Relaxed structures: Cmcm TiSi2(010) on Fm-3m HfO2(110)

3 cells of TiSi2(010) on 2 of HfO2(110), with [001] along [1-10]; the film is strained by +0.0% and −4.7% in the plane and +1.8% along its normal. The learned potential PET-MAD placed the film on the substrate, for up to three pairs of terminations. DFT then relaxed up to 6 Å on each side of the interface, with the rest of the substrate held and the rest of the film rigid, and the same atoms of each slab alone.

The interface (22 Hf, 44 O, 24 Si and 12 Ti atoms), relaxed in r2SCAN+rVV10:
102
Lattice="3.5624 0 0 0 10.0759 0 0 0 44.8" pbc="T T F"
O 1.782 1.212 6.589
O 1.782 3.824 6.586
O 1.782 6.25 6.589
O 1.782 8.862 6.586
Hf 0.001 5.034 6.844
Hf 0.001 10.072 6.844
Hf 1.783 2.517 8.241
Hf 1.783 7.554 8.241
O 0.001 1.262 8.414
O 0.002 3.763 8.412
O 0.001 6.3 8.414
O 0.002 8.801 8.412
O 1.782 1.262 10.194
O 1.782 3.783 10.193
O 1.782 6.3 10.194
O 1.782 8.821 10.193
Hf 3.561 0 10.265
Hf 3.561 5.038 10.265
O 0 1.259 11.979
Hf 1.781 2.519 11.979
O 0 3.779 11.979
O 0 6.297 11.979
Hf 1.781 7.557 11.979
O 0 8.816 11.979
Hf 0 0 13.76
O 1.781 1.259 13.76
O 1.781 3.779 13.76
Hf 0 5.038 13.76
O 1.781 6.297 13.76
O 1.781 8.816 13.76
O 0 1.259 15.541
Hf 1.781 2.519 15.541
O 0 3.779 15.541
O 0 6.297 15.541
Hf 1.781 7.557 15.541
O 0 8.816 15.541
Hf 0 0 17.323
O 1.781 1.259 17.323
O 1.781 3.779 17.323
Hf 0 5.038 17.323
O 1.781 6.297 17.323
O 1.781 8.816 17.323
O 0 1.259 19.104
Hf 1.781 2.519 19.104
O 0 3.779 19.104
O 0 6.297 19.104
Hf 1.781 7.557 19.104
O 0 8.816 19.104
O 1.781 1.113 20.923
O 1.781 3.611 20.947
Hf 0 4.994 20.873
O 1.781 6.139 20.868
O 1.781 8.679 20.864
Hf 0 10.073 20.852
O 0 6.419 22.617
O 0 8.912 22.622
O 0 3.89 22.729
Hf 1.781 7.571 22.654
O 0 1.387 22.764
Hf 1.781 2.562 22.884
Hf 3.562 10.039 24.349
Hf 3.562 5.152 24.368
O 1.781 6.304 24.419
O 1.781 8.724 24.425
O 1.781 1.138 24.605
O 1.781 3.815 24.599
Ti 1.781 7.535 26.172
Ti 1.781 0.857 26.688
Ti 1.781 4.112 26.667
Si 0 5.853 27.077
Si 3.562 9.198 27.074
Si 3.562 2.485 27.226
Si 1.781 5.876 28.634
Si 1.781 9.17 28.636
Si 1.781 2.487 28.786
Ti 3.562 0.774 29.366
Ti 3.562 4.197 29.367
Ti 3.562 7.523 29.355
Si 1.781 0.798 31.333
Si 1.781 4.173 31.333
Si 1.781 7.523 31.337
Si 3.562 2.486 31.398
Si 3.562 5.853 31.387
Si 3.562 9.192 31.388
Ti 1.781 2.485 33.354
Ti 1.781 5.844 33.354
Ti 1.781 9.203 33.354
Si 3.561 0.806 34.021
Si 3.561 4.165 34.021
Si 3.561 7.523 34.021
Si 1.777 0.804 35.61
Si 1.777 4.163 35.61
Si 1.777 7.521 35.61
Ti 3.558 2.482 36.182
Ti 3.558 5.841 36.182
Ti 3.558 9.2 36.182
Si 3.558 0.806 38.248
Si 1.776 2.482 38.221
Si 3.558 4.165 38.248
Si 1.776 5.841 38.221
Si 3.558 7.523 38.248
Si 1.776 9.199 38.221

The strained slab of Cmcm TiSi2(010) alone (24 Si and 12 Ti atoms), relaxed in r2SCAN+rVV10:
36
Lattice="3.5624 0 0 0 10.0759 0 0 0 25.6" pbc="T T F"
Ti 1.779 0.795 6.97
Ti 1.779 4.153 6.974
Ti 1.779 7.51 6.971
Si 3.56 2.473 7.269
Si 3.56 5.832 7.269
Si 3.56 9.19 7.254
Si 1.779 9.191 8.95
Si 1.779 2.473 8.956
Si 1.779 5.832 8.957
Ti 3.561 0.794 9.692
Ti 3.561 4.153 9.693
Ti 3.561 7.512 9.692
Si 1.78 0.795 11.652
Si 3.562 2.474 11.717
Si 1.78 4.154 11.652
Si 3.562 5.833 11.718
Si 1.78 7.513 11.652
Si 3.562 9.191 11.717
Ti 1.782 2.476 13.681
Ti 1.782 5.834 13.681
Ti 1.782 9.193 13.681
Si 3.561 0.796 14.349
Si 3.561 4.155 14.349
Si 3.561 7.514 14.349
Si 1.777 0.795 15.938
Si 1.777 4.153 15.938
Si 1.777 7.512 15.938
Ti 3.559 2.473 16.509
Ti 3.559 5.832 16.509
Ti 3.559 9.19 16.509
Si 1.776 2.473 18.548
Si 1.776 5.832 18.548
Si 1.776 9.19 18.548
Si 3.558 0.796 18.575
Si 3.558 4.155 18.575
Si 3.558 7.514 18.575

The interface (22 Hf, 44 O, 24 Si and 12 Ti atoms), relaxed in r2SCAN+rVV10:
102
Lattice="3.5624 0 0 0 10.0759 0 0 0 46.08" pbc="T T F"
O 1.782 1.212 6.882
O 1.782 3.824 6.879
O 1.782 6.25 6.882
O 1.782 8.862 6.879
Hf 0.001 5.034 7.137
Hf 0.001 10.072 7.137
Hf 1.783 2.517 8.534
Hf 1.783 7.554 8.534
O 0.001 1.262 8.706
O 0.002 3.763 8.705
O 0.001 6.3 8.706
O 0.002 8.801 8.705
O 1.782 1.262 10.486
O 1.782 3.783 10.486
O 1.782 6.3 10.486
O 1.782 8.821 10.486
Hf 3.561 0 10.558
Hf 3.561 5.038 10.558
O 0 1.259 12.272
Hf 1.781 2.519 12.272
O 0 3.779 12.272
O 0 6.297 12.272
Hf 1.781 7.557 12.272
O 0 8.816 12.272
Hf 0 0 14.053
O 1.781 1.259 14.053
O 1.781 3.779 14.053
Hf 0 5.038 14.053
O 1.781 6.297 14.053
O 1.781 8.816 14.053
O 0 1.259 15.834
Hf 1.781 2.519 15.834
O 0 3.779 15.834
O 0 6.297 15.834
Hf 1.781 7.557 15.834
O 0 8.816 15.834
Hf 0 0 17.615
O 1.781 1.259 17.615
O 1.781 3.779 17.615
Hf 0 5.038 17.615
O 1.781 6.297 17.615
O 1.781 8.816 17.615
O 0 1.259 19.396
Hf 1.781 2.519 19.396
O 0 3.779 19.396
O 0 6.297 19.396
Hf 1.781 7.557 19.396
O 0 8.816 19.396
O 1.781 8.992 21.115
Hf 0 0.029 21.157
O 1.781 1.443 21.237
Hf 0 5.065 21.177
O 1.781 6.426 21.155
O 1.781 3.926 21.276
O 3.562 8.649 22.798
Hf 1.781 7.585 22.934
O 0 1.145 23.001
O 0 6.162 22.983
Hf 1.781 2.51 23.11
O 0 3.642 23.148
O 1.781 9.029 24.397
Hf 0 9.982 24.613
Hf 0 5.145 24.78
O 1.782 6.565 24.815
O 1.781 1.357 24.923
O 1.782 4.004 24.947
Si 1.783 7.051 26.56
Si 1.782 0.874 26.723
Si 1.782 4.054 26.826
Ti 0.001 9.137 27.649
Ti 0.001 2.428 27.83
Ti 0.001 5.658 27.803
Si 1.782 9.099 29.624
Si 0.001 0.687 29.718
Si 1.783 2.38 29.732
Si 1.783 5.731 29.716
Si 0.001 7.424 29.703
Si 0.001 4.053 29.805
Ti 1.783 0.684 31.73
Ti 1.783 7.425 31.716
Ti 1.783 4.056 31.773
Si 0.002 2.377 32.363
Si 0.002 5.736 32.363
Si 0.002 9.094 32.363
Si 1.782 2.375 33.932
Si 1.782 5.733 33.932
Si 1.782 9.092 33.932
Ti 0.002 0.695 34.551
Ti 0.002 4.053 34.551
Ti 0.002 7.412 34.551
Si 1.784 0.7 36.537
Si 1.784 4.059 36.537
Si 1.784 7.417 36.537
Si 0.004 2.376 36.594
Si 0.004 5.735 36.594
Si 0.004 9.094 36.594
Ti 1.784 2.378 38.538
Ti 1.784 5.737 38.538
Ti 1.784 9.095 38.538
Si 0.003 0.699 39.192
Si 0.003 4.057 39.192
Si 0.003 7.416 39.192

The strained slab of Cmcm TiSi2(010) alone (24 Si and 12 Ti atoms), relaxed in r2SCAN+rVV10:
36
Lattice="3.5624 0 0 0 10.0759 0 0 0 25.6" pbc="T T F"
Si 1.79 0.722 6.842
Si 1.79 4.08 6.842
Si 1.79 7.439 6.842
Ti 0.008 2.401 7.385
Ti 0.008 5.76 7.385
Ti 0.008 9.118 7.385
Si 1.79 2.402 9.346
Si 1.79 5.761 9.346
Si 1.79 9.12 9.346
Si 0.008 0.722 9.386
Si 0.008 4.081 9.386
Si 0.008 7.439 9.386
Ti 1.789 0.724 11.372
Ti 1.789 4.082 11.372
Ti 1.789 7.441 11.372
Si 0.008 2.403 12.02
Si 0.008 5.762 12.02
Si 0.008 9.12 12.02
Si 1.788 2.401 13.589
Si 1.788 5.76 13.589
Si 1.788 9.118 13.589
Ti 0.008 0.721 14.209
Ti 0.008 4.079 14.209
Ti 0.008 7.438 14.209
Si 1.79 0.726 16.195
Si 1.79 4.085 16.195
Si 1.79 7.444 16.195
Si 0.01 2.402 16.251
Si 0.01 5.761 16.251
Si 0.01 9.12 16.251
Ti 1.79 2.405 18.195
Ti 1.79 5.763 18.195
Ti 1.79 9.122 18.195
Si 0.009 0.725 18.849
Si 0.009 4.084 18.849
Si 0.009 7.442 18.849
